Relaxed structures from a DFT study of these cases:
- a 2-atom W cluster on bare Si(100), with buckled dimers (p(2×2))
- a single W adatom on bare Si(100), with buckled dimers (p(2×2))
- a 3-atom W cluster on bare Si(100), with buckled dimers (p(2×2))
- a 4-atom W cluster on bare Si(100), with buckled dimers (p(2×2))
- a 5-atom W cluster on bare Si(100), with buckled dimers (p(2×2))
- a 6-atom W cluster on bare Si(100), with buckled dimers (p(2×2))

They can include metastable forms and reference structures, such as a clean host or a free molecule. Learned potentials proposed many of the starting structures, and made any amorphous part.

A slab (H16Si56W5), relaxed in rev-vdW-DF2 with the first 32 atoms held:
77
Lattice="10.8715 0 0 0 10.8715 0 0 0 27.7" pbc="T T F"
H 0.814 0.798 2.007
H 6.227 0.815 2
H 1.92 1.904 2.007
H 7.338 1.927 2
H 3.515 3.532 2.007
H 8.969 3.509 2
H 4.622 4.638 2.007
H 10.08 4.621 2
H 6.25 6.233 2.007
H 0.791 6.251 2
H 7.356 7.34 2.007
H 1.903 7.362 2
H 3.533 8.945 2
H 8.951 8.968 2.007
H 4.644 10.056 2
H 10.057 10.074 2.007
Si 0 0 2.928
Si 5.436 0 2.928
Si 2.718 2.718 2.928
Si 8.154 2.718 2.928
Si 0 5.436 2.928
Si 5.436 5.436 2.928
Si 2.718 8.154 2.928
Si 8.154 8.154 2.928
Si 4.077 1.359 4.287
Si 9.513 1.359 4.287
Si 1.359 4.077 4.287
Si 6.795 4.077 4.287
Si 4.077 6.795 4.287
Si 9.513 6.795 4.287
Si 1.359 9.513 4.287
Si 6.795 9.513 4.287
Si 10.854 2.716 5.631
Si 8.192 5.393 5.635
Si 5.404 8.194 5.63
Si 8.094 0.072 5.674
Si 5.472 2.668 5.666
Si 2.726 5.433 5.679
Si 10.867 8.161 5.653
Si 2.741 10.864 5.668
Si 6.819 6.815 6.859
Si 9.5 9.577 6.935
Si 1.395 1.421 6.955
Si 4.112 4.033 6.979
Si 9.381 3.881 7.073
Si 1.315 6.786 7.061
Si 4.13 9.559 7.106
Si 6.758 1.372 7.215
Si 5.705 5.266 8.175
Si 8.046 8.251 8.22
Si 0.013 0.08 8.277
Si 10.742 5.319 8.264
Si 2.695 2.775 8.364
Si 2.816 8.079 8.408
Si 5.365 0.069 8.674
Si 8.147 2.634 8.744
Si 4.327 6.516 9.473
Si 9.111 6.617 9.539
Si 1.758 9.929 9.645
Si 10.407 8.749 9.742
Si 1.332 4.034 9.841
Si 6.828 9.439 9.869
Si 9.678 1.173 9.989
Si 3.89 1.542 10.009
Si 6.781 4.245 10.019
W 0.811 6.625 10.198
W 3.015 7.965 11.005
Si 3.053 5.254 11.132
Si 5.632 7.766 11.077
Si 8.879 9.934 11.122
Si 0.398 2.397 11.302
Si 4.842 3.41 11.334
Si 7.547 6.214 11.358
Si 2.096 0.669 11.474
W 9.847 7.438 11.863
W 0.966 9.235 11.931
W 1.38 6.888 12.619

A slab (H16Si56W6, net moment 2 μB), relaxed in r2SCAN+rVV10 with the first 32 atoms held:
78
Lattice="10.8715 0 0 0 10.8715 0 0 0 27.7" pbc="T T F"
H 0.814 0.798 2.007
H 6.227 0.815 2
H 1.92 1.904 2.007
H 7.338 1.927 2
H 3.515 3.532 2.007
H 8.969 3.509 2
H 4.622 4.638 2.007
H 10.08 4.621 2
H 6.25 6.233 2.007
H 0.791 6.251 2
H 7.356 7.34 2.007
H 1.903 7.362 2
H 3.533 8.945 2
H 8.951 8.968 2.007
H 4.644 10.056 2
H 10.057 10.074 2.007
Si 0 0 2.928
Si 5.436 0 2.928
Si 2.718 2.718 2.928
Si 8.154 2.718 2.928
Si 0 5.436 2.928
Si 5.436 5.436 2.928
Si 2.718 8.154 2.928
Si 8.154 8.154 2.928
Si 4.077 1.359 4.287
Si 9.513 1.359 4.287
Si 1.359 4.077 4.287
Si 6.795 4.077 4.287
Si 4.077 6.795 4.287
Si 9.513 6.795 4.287
Si 1.359 9.513 4.287
Si 6.795 9.513 4.287
Si 5.464 2.686 5.632
Si 2.744 5.423 5.633
Si 0.011 8.155 5.598
Si 8.128 0.029 5.655
Si 10.864 2.714 5.667
Si 8.12 5.463 5.659
Si 5.392 8.189 5.672
Si 2.763 10.829 5.655
Si 1.38 1.308 6.934
Si 4.121 4.051 6.939
Si 1.459 6.9 6.944
Si 9.504 9.492 6.902
Si 9.443 4.064 7.023
Si 6.733 6.812 6.987
Si 6.727 1.321 7.089
Si 4.108 9.546 7.155
Si 2.83 2.602 8.227
Si 10.87 5.584 8.153
Si 0.084 10.715 8.232
Si 5.44 5.39 8.331
Si 8.071 8.257 8.253
Si 8.068 2.736 8.428
Si 2.729 8.132 8.531
Si 5.418 0.033 8.637
Si 1.451 4.091 9.319
Si 9.469 1.127 9.475
Si 9.289 6.873 9.6
Si 4.057 6.6 9.817
Si 3.998 1.457 9.916
Si 6.673 4.085 9.873
Si 1.23 9.446 9.876
Si 6.933 9.527 9.882
W 9.767 4.309 10.062
Si 0.707 2.016 10.336
W 0.964 6.463 10.268
Si 5.977 7.572 10.886
Si 3.175 4.687 11.09
Si 2.228 0.355 11.196
Si 7.638 5.871 11.162
Si 10.248 8.503 11.177
Si 8.705 10.518 11.23
Si 5.052 3.093 11.345
W 9.521 2.095 11.753
W 0.842 4.145 11.81
W 10.051 6.055 11.967
W 0.753 1.785 12.747

A slab (H16Si56W6, net moment 2 μB), relaxed in r2SCAN+rVV10 with the first 32 atoms held:
78
Lattice="10.8715 0 0 0 10.8715 0 0 0 27.7" pbc="T T F"
H 0.814 0.798 2.007
H 6.227 0.815 2
H 1.92 1.904 2.007
H 7.338 1.927 2
H 3.515 3.532 2.007
H 8.969 3.509 2
H 4.622 4.638 2.007
H 10.08 4.621 2
H 6.25 6.233 2.007
H 0.791 6.251 2
H 7.356 7.34 2.007
H 1.903 7.362 2
H 3.533 8.945 2
H 8.951 8.968 2.007
H 4.644 10.056 2
H 10.057 10.074 2.007
Si 0 0 2.928
Si 5.436 0 2.928
Si 2.718 2.718 2.928
Si 8.154 2.718 2.928
Si 0 5.436 2.928
Si 5.436 5.436 2.928
Si 2.718 8.154 2.928
Si 8.154 8.154 2.928
Si 4.077 1.359 4.287
Si 9.513 1.359 4.287
Si 1.359 4.077 4.287
Si 6.795 4.077 4.287
Si 4.077 6.795 4.287
Si 9.513 6.795 4.287
Si 1.359 9.513 4.287
Si 6.795 9.513 4.287
Si 8.142 0.014 5.644
Si 10.869 2.676 5.64
Si 2.746 5.426 5.631
Si 8.163 5.429 5.646
Si 10.85 8.189 5.624
Si 5.435 2.715 5.66
Si 5.393 8.202 5.663
Si 2.739 10.86 5.66
Si 1.418 6.875 6.913
Si 1.355 1.321 7.001
Si 6.786 1.351 7.034
Si 9.449 3.965 7.002
Si 4.097 4.088 7.034
Si 6.801 6.84 6.965
Si 9.538 9.59 7.007
Si 4.097 9.574 7.115
Si 0.133 5.348 8.089
Si 2.744 2.635 8.331
Si 5.564 5.407 8.343
Si 8.093 8.271 8.312
Si 2.701 8.184 8.411
Si 0.051 0.025 8.461
Si 5.508 0.044 8.522
Si 8.031 2.707 8.489
Si 9.125 6.249 9.162
Si 1.334 4.014 9.607
Si 4.227 6.812 9.611
Si 0.326 8.203 9.56
Si 4.011 1.385 9.877
Si 9.489 1.42 9.894
Si 6.841 4.239 9.973
Si 6.742 9.478 10.05
Si 2.413 10.625 10.62
Si 10.129 3.588 10.818
W 10.835 10.209 10.834
Si 2.921 5.297 10.931
W 0.358 6.04 10.877
W 2.383 8.142 10.925
W 8.952 8.119 10.871
Si 4.696 3.463 10.957
Si 4.935 8.439 11.215
W 8.604 5.521 11.341
Si 8.312 10.732 11.402
Si 6.816 7.164 11.717
W 0.034 7.906 12.415
Si 1.621 9.841 12.721

A slab (H16Si56W6, net moment 2 μB), relaxed in r2SCAN+rVV10 with the first 32 atoms held:
78
Lattice="10.8715 0 0 0 10.8715 0 0 0 27.7" pbc="T T F"
H 0.814 0.798 2.007
H 6.227 0.815 2
H 1.92 1.904 2.007
H 7.338 1.927 2
H 3.515 3.532 2.007
H 8.969 3.509 2
H 4.622 4.638 2.007
H 10.08 4.621 2
H 6.25 6.233 2.007
H 0.791 6.251 2
H 7.356 7.34 2.007
H 1.903 7.362 2
H 3.533 8.945 2
H 8.951 8.968 2.007
H 4.644 10.056 2
H 10.057 10.074 2.007
Si 0 0 2.928
Si 5.436 0 2.928
Si 2.718 2.718 2.928
Si 8.154 2.718 2.928
Si 0 5.436 2.928
Si 5.436 5.436 2.928
Si 2.718 8.154 2.928
Si 8.154 8.154 2.928
Si 4.077 1.359 4.287
Si 9.513 1.359 4.287
Si 1.359 4.077 4.287
Si 6.795 4.077 4.287
Si 4.077 6.795 4.287
Si 9.513 6.795 4.287
Si 1.359 9.513 4.287
Si 6.795 9.513 4.287
Si 0.01 2.697 5.631
Si 8.149 5.429 5.6
Si 10.845 8.188 5.649
Si 2.748 10.848 5.635
Si 8.122 0.038 5.674
Si 5.487 2.667 5.654
Si 2.731 5.435 5.655
Si 5.401 8.185 5.651
Si 1.374 1.313 6.941
Si 9.412 3.982 6.949
Si 4.132 4.05 6.932
Si 6.806 6.807 6.902
Si 1.387 6.87 6.993
Si 9.49 9.561 6.994
Si 4.124 9.59 7.1
Si 6.768 1.325 7.173
Si 10.729 5.471 8.127
Si 2.825 2.613 8.221
Si 5.582 5.351 8.232
Si 0.027 0.004 8.326
Si 8.012 8.255 8.257
Si 2.7 8.236 8.417
Si 8.197 2.689 8.547
Si 5.42 0.008 8.668
Si 1.362 4.019 9.341
Si 4.314 6.848 9.475
Si 9.391 6.952 9.551
Si 1.343 9.636 9.842
Si 9.659 1.3 9.859
Si 3.951 1.44 9.923
Si 6.831 4.171 9.872
Si 6.869 9.423 9.939
W 1.119 6.564 10.111
W 9.867 4.435 10.255
Si 3.434 4.737 10.349
Si 10.367 8.649 11.008
Si 0.68 2.288 11.086
Si 5.067 3.183 11.22
Si 7.765 6.007 11.152
Si 5.793 7.627 11.22
Si 2.282 0.414 11.335
Si 8.685 10.405 11.252
W 1.294 4.612 11.827
W 3.344 6.792 11.768
W 10.195 6.262 11.934
W 3.648 4.682 12.756

A slab (H16Si56W6, net moment 2 μB), relaxed in r2SCAN+rVV10 with the first 32 atoms held:
78
Lattice="10.8715 0 0 0 10.8715 0 0 0 27.7" pbc="T T F"
H 0.814 0.798 2.007
H 6.227 0.815 2
H 1.92 1.904 2.007
H 7.338 1.927 2
H 3.515 3.532 2.007
H 8.969 3.509 2
H 4.622 4.638 2.007
H 10.08 4.621 2
H 6.25 6.233 2.007
H 0.791 6.251 2
H 7.356 7.34 2.007
H 1.903 7.362 2
H 3.533 8.945 2
H 8.951 8.968 2.007
H 4.644 10.056 2
H 10.057 10.074 2.007
Si 0 0 2.928
Si 5.436 0 2.928
Si 2.718 2.718 2.928
Si 8.154 2.718 2.928
Si 0 5.436 2.928
Si 5.436 5.436 2.928
Si 2.718 8.154 2.928
Si 8.154 8.154 2.928
Si 4.077 1.359 4.287
Si 9.513 1.359 4.287
Si 1.359 4.077 4.287
Si 6.795 4.077 4.287
Si 4.077 6.795 4.287
Si 9.513 6.795 4.287
Si 1.359 9.513 4.287
Si 6.795 9.513 4.287
Si 2.712 0.003 5.638
Si 0.002 2.72 5.638
Si 8.151 5.443 5.638
Si 2.666 5.488 5.647
Si 0.057 8.097 5.647
Si 5.434 8.152 5.637
Si 5.405 2.748 5.653
Si 8.189 10.837 5.653
Si 1.357 1.361 6.981
Si 6.797 1.357 6.954
Si 4.013 4.141 6.953
Si 9.583 4.152 6.998
Si 6.793 6.797 6.981
Si 4.003 9.443 6.998
Si 9.58 9.445 6.953
Si 1.361 6.793 7.162
Si 8.198 2.761 8.233
Si 5.393 10.828 8.233
Si 2.649 2.811 8.3
Si 5.343 5.505 8.3
Si 8.247 8.085 8.3
Si 0.069 10.778 8.3
Si 10.847 5.412 8.562
Si 2.742 8.178 8.562
Si 9.476 1.185 9.563
Si 4.114 1.534 9.563
Si 6.62 4.04 9.563
Si 6.97 9.55 9.563
W 6.795 1.359 9.851
Si 1.296 3.938 9.885
Si 9.374 6.732 9.885
Si 4.216 6.859 9.885
Si 1.422 9.651 9.885
Si 2.967 5.188 11.046
Si 10.623 8.402 11.047
Si 2.412 0.6 11.173
Si 0.307 2.118 11.172
Si 4.593 3.561 11.166
Si 7.554 5.742 11.173
Si 6.037 7.847 11.172
Si 8.997 10.029 11.166
W 4.896 1.244 11.925
W 8.694 1.474 11.925
W 6.91 3.258 11.925
W 6.68 10.332 11.925
W 6.795 1.359 13.611

A slab (H16Si56W6), relaxed in r2SCAN+rVV10 with the first 32 atoms held:
78
Lattice="10.8715 0 0 0 10.8715 0 0 0 27.7" pbc="T T F"
H 0.814 0.798 2.007
H 6.227 0.815 2
H 1.92 1.904 2.007
H 7.338 1.927 2
H 3.515 3.532 2.007
H 8.969 3.509 2
H 4.622 4.638 2.007
H 10.08 4.621 2
H 6.25 6.233 2.007
H 0.791 6.251 2
H 7.356 7.34 2.007
H 1.903 7.362 2
H 3.533 8.945 2
H 8.951 8.968 2.007
H 4.644 10.056 2
H 10.057 10.074 2.007
Si 0 0 2.928
Si 5.436 0 2.928
Si 2.718 2.718 2.928
Si 8.154 2.718 2.928
Si 0 5.436 2.928
Si 5.436 5.436 2.928
Si 2.718 8.154 2.928
Si 8.154 8.154 2.928
Si 4.077 1.359 4.287
Si 9.513 1.359 4.287
Si 1.359 4.077 4.287
Si 6.795 4.077 4.287
Si 4.077 6.795 4.287
Si 9.513 6.795 4.287
Si 1.359 9.513 4.287
Si 6.795 9.513 4.287
Si 0.035 2.684 5.649
Si 5.431 2.718 5.637
Si 2.723 5.438 5.638
Si 0 8.159 5.637
Si 5.382 8.208 5.649
Si 8.152 10.867 5.638
Si 8.122 5.468 5.654
Si 2.772 10.818 5.65
Si 1.422 1.296 6.954
Si 6.714 1.283 7
Si 4.071 4.074 6.977
Si 9.518 4.072 6.953
Si 1.435 6.876 7
Si 6.733 6.857 6.956
Si 9.516 9.519 6.977
Si 4.08 9.51 7.166
Si 8.12 2.664 8.227
Si 0.055 5.47 8.226
Si 2.791 2.622 8.302
Si 5.371 5.516 8.297
Si 8.074 8.219 8.297
Si 0.096 10.799 8.302
Si 5.444 0.035 8.575
Si 2.683 8.145 8.575
Si 9.674 1.376 9.571
Si 1.342 3.916 9.571
Si 6.806 4.193 9.562
Si 9.397 6.784 9.562
Si 4.077 1.461 9.913
W 9.529 4.061 9.894
Si 3.996 6.634 9.875
Si 1.258 9.513 9.913
Si 6.955 9.594 9.875
Si 5.741 7.849 10.957
Si 7.367 6.223 11.132
Si 0.908 1.81 11.225
Si 5.138 3.266 11.177
Si 3.052 4.808 11.191
Si 10.324 8.452 11.177
Si 8.782 10.538 11.191
Si 2.551 0.167 11.266
W 9.445 2.144 11.938
W 7.64 3.921 11.916
W 0.574 4.145 11.938
W 9.669 5.95 11.916
W 9.538 4.052 13.605

A slab (H16Si56W6), relaxed in r2SCAN+rVV10 with the first 32 atoms held:
78
Lattice="10.8715 0 0 0 10.8715 0 0 0 27.7" pbc="T T F"
H 0.814 0.798 2.007
H 6.227 0.815 2
H 1.92 1.904 2.007
H 7.338 1.927 2
H 3.515 3.532 2.007
H 8.969 3.509 2
H 4.622 4.638 2.007
H 10.08 4.621 2
H 6.25 6.233 2.007
H 0.791 6.251 2
H 7.356 7.34 2.007
H 1.903 7.362 2
H 3.533 8.945 2
H 8.951 8.968 2.007
H 4.644 10.056 2
H 10.057 10.074 2.007
Si 0 0 2.928
Si 5.436 0 2.928
Si 2.718 2.718 2.928
Si 8.154 2.718 2.928
Si 0 5.436 2.928
Si 5.436 5.436 2.928
Si 2.718 8.154 2.928
Si 8.154 8.154 2.928
Si 4.077 1.359 4.287
Si 9.513 1.359 4.287
Si 1.359 4.077 4.287
Si 6.795 4.077 4.287
Si 4.077 6.795 4.287
Si 9.513 6.795 4.287
Si 1.359 9.513 4.287
Si 6.795 9.513 4.287
Si 8.14 0.015 5.639
Si 10.868 2.681 5.634
Si 2.743 5.431 5.633
Si 8.165 5.425 5.647
Si 10.85 8.19 5.619
Si 5.437 2.713 5.661
Si 5.4 8.194 5.66
Si 2.743 10.856 5.657
Si 1.413 6.885 6.921
Si 1.357 1.324 6.989
Si 6.785 1.345 7.041
Si 9.452 3.958 7.006
Si 4.094 4.089 7.035
Si 6.802 6.834 6.968
Si 9.535 9.588 6.998
Si 4.104 9.567 7.112
Si 0.123 5.357 8.092
Si 2.736 2.641 8.327
Si 5.566 5.398 8.345
Si 8.089 8.282 8.312
Si 0.057 0.022 8.434
Si 2.715 8.185 8.414
Si 5.511 0.029 8.518
Si 8.043 2.692 8.496
Si 9.122 6.264 9.155
Si 1.312 4 9.602
Si 4.224 6.793 9.616
Si 0.318 8.16 9.567
Si 4.009 1.376 9.862
Si 9.491 1.408 9.917
Si 6.842 4.219 9.968
Si 6.732 9.479 10.073
Si 2.423 10.603 10.603
Si 10.112 3.573 10.833
W 10.837 10.195 10.79
Si 4.688 3.458 10.93
Si 2.921 5.286 10.94
W 0.361 6.01 10.875
W 2.378 8.135 10.926
W 8.933 8.124 10.872
Si 4.925 8.432 11.227
W 8.597 5.515 11.33
Si 8.326 10.715 11.412
Si 6.804 7.157 11.731
W 0.032 7.899 12.392
Si 1.607 9.852 12.703

A slab (H16Si56W6), relaxed in PBEsol with the first 32 atoms held:
78
Lattice="10.8715 0 0 0 10.8715 0 0 0 27.7" pbc="T T F"
H 0.814 0.798 2.007
H 6.227 0.815 2
H 1.92 1.904 2.007
H 7.338 1.927 2
H 3.515 3.532 2.007
H 8.969 3.509 2
H 4.622 4.638 2.007
H 10.08 4.621 2
H 6.25 6.233 2.007
H 0.791 6.251 2
H 7.356 7.34 2.007
H 1.903 7.362 2
H 3.533 8.945 2
H 8.951 8.968 2.007
H 4.644 10.056 2
H 10.057 10.074 2.007
Si 0 0 2.928
Si 5.436 0 2.928
Si 2.718 2.718 2.928
Si 8.154 2.718 2.928
Si 0 5.436 2.928
Si 5.436 5.436 2.928
Si 2.718 8.154 2.928
Si 8.154 8.154 2.928
Si 4.077 1.359 4.287
Si 9.513 1.359 4.287
Si 1.359 4.077 4.287
Si 6.795 4.077 4.287
Si 4.077 6.795 4.287
Si 9.513 6.795 4.287
Si 1.359 9.513 4.287
Si 6.795 9.513 4.287
Si 0.01 2.695 5.641
Si 5.491 2.663 5.644
Si 8.153 5.424 5.593
Si 5.392 8.19 5.642
Si 10.839 8.202 5.639
Si 2.743 10.849 5.625
Si 8.117 0.046 5.671
Si 2.721 5.448 5.663
Si 4.138 4.05 6.914
Si 6.813 6.814 6.869
Si 1.374 1.298 6.95
Si 9.373 3.951 6.953
Si 1.407 6.933 6.989
Si 9.49 9.571 6.985
Si 4.129 9.609 7.085
Si 6.757 1.324 7.172
Si 10.782 5.438 7.993
Si 2.88 2.57 8.206
Si 5.63 5.326 8.191
Si 7.999 8.264 8.226
Si 0.029 10.853 8.339
Si 2.71 8.28 8.426
Si 8.181 2.669 8.568
Si 5.413 0.001 8.658
Si 1.356 4.018 9.162
Si 4.311 6.809 9.388
Si 9.365 6.973 9.531
Si 9.637 1.266 9.86
Si 3.974 1.429 9.934
Si 6.874 4.204 9.871
W 1.036 6.621 9.944
Si 6.83 9.387 9.905
Si 1.301 9.591 9.877
W 9.837 4.47 10.095
Si 3.443 4.675 10.213
Si 0.683 2.297 10.954
Si 10.316 8.648 11.086
Si 5.09 3.205 11.184
Si 7.788 6.029 11.209
Si 5.784 7.568 11.202
Si 2.252 0.438 11.303
Si 8.609 10.395 11.287
W 1.274 4.655 11.64
W 3.328 6.77 11.639
W 10.215 6.251 11.885
W 3.623 4.697 12.641

A slab (H16Si56W6), relaxed in rev-vdW-DF2 with the first 32 atoms held:
78
Lattice="10.8715 0 0 0 10.8715 0 0 0 27.7" pbc="T T F"
H 0.814 0.798 2.007
H 6.227 0.815 2
H 1.92 1.904 2.007
H 7.338 1.927 2
H 3.515 3.532 2.007
H 8.969 3.509 2
H 4.622 4.638 2.007
H 10.08 4.621 2
H 6.25 6.233 2.007
H 0.791 6.251 2
H 7.356 7.34 2.007
H 1.903 7.362 2
H 3.533 8.945 2
H 8.951 8.968 2.007
H 4.644 10.056 2
H 10.057 10.074 2.007
Si 0 0 2.928
Si 5.436 0 2.928
Si 2.718 2.718 2.928
Si 8.154 2.718 2.928
Si 0 5.436 2.928
Si 5.436 5.436 2.928
Si 2.718 8.154 2.928
Si 8.154 8.154 2.928
Si 4.077 1.359 4.287
Si 9.513 1.359 4.287
Si 1.359 4.077 4.287
Si 6.795 4.077 4.287
Si 4.077 6.795 4.287
Si 9.513 6.795 4.287
Si 1.359 9.513 4.287
Si 6.795 9.513 4.287
Si 0.015 2.694 5.65
Si 8.15 5.428 5.606
Si 2.743 10.849 5.645
Si 8.119 0.044 5.684
Si 5.487 2.669 5.662
Si 2.727 5.438 5.677
Si 5.398 8.185 5.657
Si 10.842 8.193 5.65
Si 6.811 6.809 6.909
Si 1.371 1.301 6.983
Si 9.408 3.984 6.968
Si 4.14 4.051 6.96
Si 1.375 6.888 7.017
Si 9.496 9.567 7.003
Si 4.121 9.589 7.109
Si 6.766 1.333 7.192
Si 10.743 5.456 8.165
Si 2.86 2.583 8.26
Si 5.62 5.342 8.263
Si 8.025 8.249 8.263
Si 2.685 8.247 8.444
Si 0.029 10.847 8.379
Si 8.206 2.695 8.578
Si 5.415 10.869 8.671
Si 1.378 4.032 9.306
Si 4.275 6.794 9.496
Si 9.36 7.005 9.658
Si 9.621 1.26 9.903
Si 6.883 4.194 9.934
Si 6.853 9.411 9.936
Si 1.311 9.589 9.926
Si 3.979 1.415 9.974
W 1.068 6.598 10.166
W 9.859 4.46 10.314
Si 3.485 4.635 10.368
Si 0.652 2.276 11.077
Si 10.326 8.655 11.21
Si 5.157 3.128 11.287
Si 7.79 6.034 11.31
Si 5.8 7.616 11.285
Si 2.281 0.406 11.396
Si 8.575 10.442 11.4
W 1.316 4.607 11.829
W 3.379 6.738 11.809
W 10.247 6.229 12.062
W 3.692 4.641 12.796

A slab (H16Si56W6), relaxed in PBEsol with the first 32 atoms held:
78
Lattice="10.8715 0 0 0 10.8715 0 0 0 27.7" pbc="T T F"
H 0.814 0.798 2.007
H 6.227 0.815 2
H 1.92 1.904 2.007
H 7.338 1.927 2
H 3.515 3.532 2.007
H 8.969 3.509 2
H 4.622 4.638 2.007
H 10.08 4.621 2
H 6.25 6.233 2.007
H 0.791 6.251 2
H 7.356 7.34 2.007
H 1.903 7.362 2
H 3.533 8.945 2
H 8.951 8.968 2.007
H 4.644 10.056 2
H 10.057 10.074 2.007
Si 0 0 2.928
Si 5.436 0 2.928
Si 2.718 2.718 2.928
Si 8.154 2.718 2.928
Si 0 5.436 2.928
Si 5.436 5.436 2.928
Si 2.718 8.154 2.928
Si 8.154 8.154 2.928
Si 4.077 1.359 4.287
Si 9.513 1.359 4.287
Si 1.359 4.077 4.287
Si 6.795 4.077 4.287
Si 4.077 6.795 4.287
Si 9.513 6.795 4.287
Si 1.359 9.513 4.287
Si 6.795 9.513 4.287
Si 0.039 2.679 5.646
Si 5.433 2.715 5.635
Si 2.724 5.436 5.633
Si 0.003 8.157 5.635
Si 5.376 8.214 5.642
Si 2.783 10.807 5.648
Si 8.153 10.866 5.634
Si 8.119 5.471 5.651
Si 1.429 1.29 6.943
Si 9.517 4.073 6.939
Si 6.725 6.865 6.945
Si 6.7 1.263 6.994
Si 4.074 4.076 6.971
Si 1.455 6.889 6.994
Si 9.514 9.516 6.971
Si 4.084 9.506 7.174
Si 8.117 2.659 8.194
Si 0.06 5.473 8.194
Si 2.8 2.617 8.289
Si 5.355 5.537 8.285
Si 8.053 8.235 8.285
Si 0.102 10.79 8.289
Si 5.446 0.026 8.587
Si 2.692 8.144 8.587
Si 9.739 1.441 9.534
Si 1.278 3.851 9.534
Si 6.821 4.21 9.507
Si 9.38 6.768 9.506
W 9.515 4.075 9.85
Si 4.076 1.465 9.915
Si 3.999 6.622 9.884
Si 1.254 9.513 9.915
Si 6.968 9.591 9.884
Si 5.747 7.843 11.005
Si 5.158 3.284 11.143
Si 7.363 6.227 11.088
Si 10.305 8.432 11.143
Si 3.046 4.751 11.155
Si 8.839 10.545 11.155
Si 2.598 0.12 11.286
Si 0.948 1.771 11.301
W 9.461 2.134 11.903
W 7.658 3.9 11.852
W 0.585 4.129 11.903
W 9.69 5.932 11.852
W 9.545 4.045 13.556

A slab (H16Si56W6), relaxed in rev-vdW-DF2 with the first 32 atoms held:
78
Lattice="10.8715 0 0 0 10.8715 0 0 0 27.7" pbc="T T F"
H 0.814 0.798 2.007
H 6.227 0.815 2
H 1.92 1.904 2.007
H 7.338 1.927 2
H 3.515 3.532 2.007
H 8.969 3.509 2
H 4.622 4.638 2.007
H 10.08 4.621 2
H 6.25 6.233 2.007
H 0.791 6.251 2
H 7.356 7.34 2.007
H 1.903 7.362 2
H 3.533 8.945 2
H 8.951 8.968 2.007
H 4.644 10.056 2
H 10.057 10.074 2.007
Si 0 0 2.928
Si 5.436 0 2.928
Si 2.718 2.718 2.928
Si 8.154 2.718 2.928
Si 0 5.436 2.928
Si 5.436 5.436 2.928
Si 2.718 8.154 2.928
Si 8.154 8.154 2.928
Si 4.077 1.359 4.287
Si 9.513 1.359 4.287
Si 1.359 4.077 4.287
Si 6.795 4.077 4.287
Si 4.077 6.795 4.287
Si 9.513 6.795 4.287
Si 1.359 9.513 4.287
Si 6.795 9.513 4.287
Si 5.429 2.715 5.648
Si 2.726 5.435 5.648
Si 0.004 8.161 5.648
Si 8.155 10.863 5.648
Si 0.036 2.682 5.656
Si 8.119 5.471 5.661
Si 5.382 8.208 5.659
Si 2.776 10.814 5.667
Si 1.42 1.299 6.976
Si 6.701 1.263 7.014
Si 4.073 4.073 7.003
Si 9.516 4.074 6.962
Si 1.455 6.889 7.014
Si 6.731 6.859 6.977
Si 9.517 9.516 7.003
Si 4.083 9.506 7.195
Si 8.105 2.667 8.234
Si 0.051 5.484 8.235
Si 2.781 2.63 8.338
Si 5.359 5.53 8.327
Si 8.06 8.23 8.327
Si 0.088 10.809 8.338
Si 5.451 0.022 8.621
Si 2.696 8.139 8.622
Si 9.674 1.423 9.596
Si 1.295 3.916 9.596
Si 6.789 4.174 9.572
Si 9.416 6.801 9.572
Si 4.037 6.647 9.941
Si 6.943 9.553 9.941
Si 4.068 1.458 9.959
W 9.508 4.08 9.961
Si 1.261 9.522 9.959
Si 5.143 3.261 11.229
Si 3.059 4.799 11.245
Si 7.34 6.25 11.202
Si 5.698 7.892 11.212
Si 10.329 8.447 11.229
Si 8.791 10.53 11.245
Si 2.634 0.084 11.372
Si 0.974 1.745 11.515
W 7.646 3.896 11.938
W 9.694 5.945 11.938
W 9.455 2.116 11.99
W 0.602 4.135 11.99
W 9.552 4.038 13.657
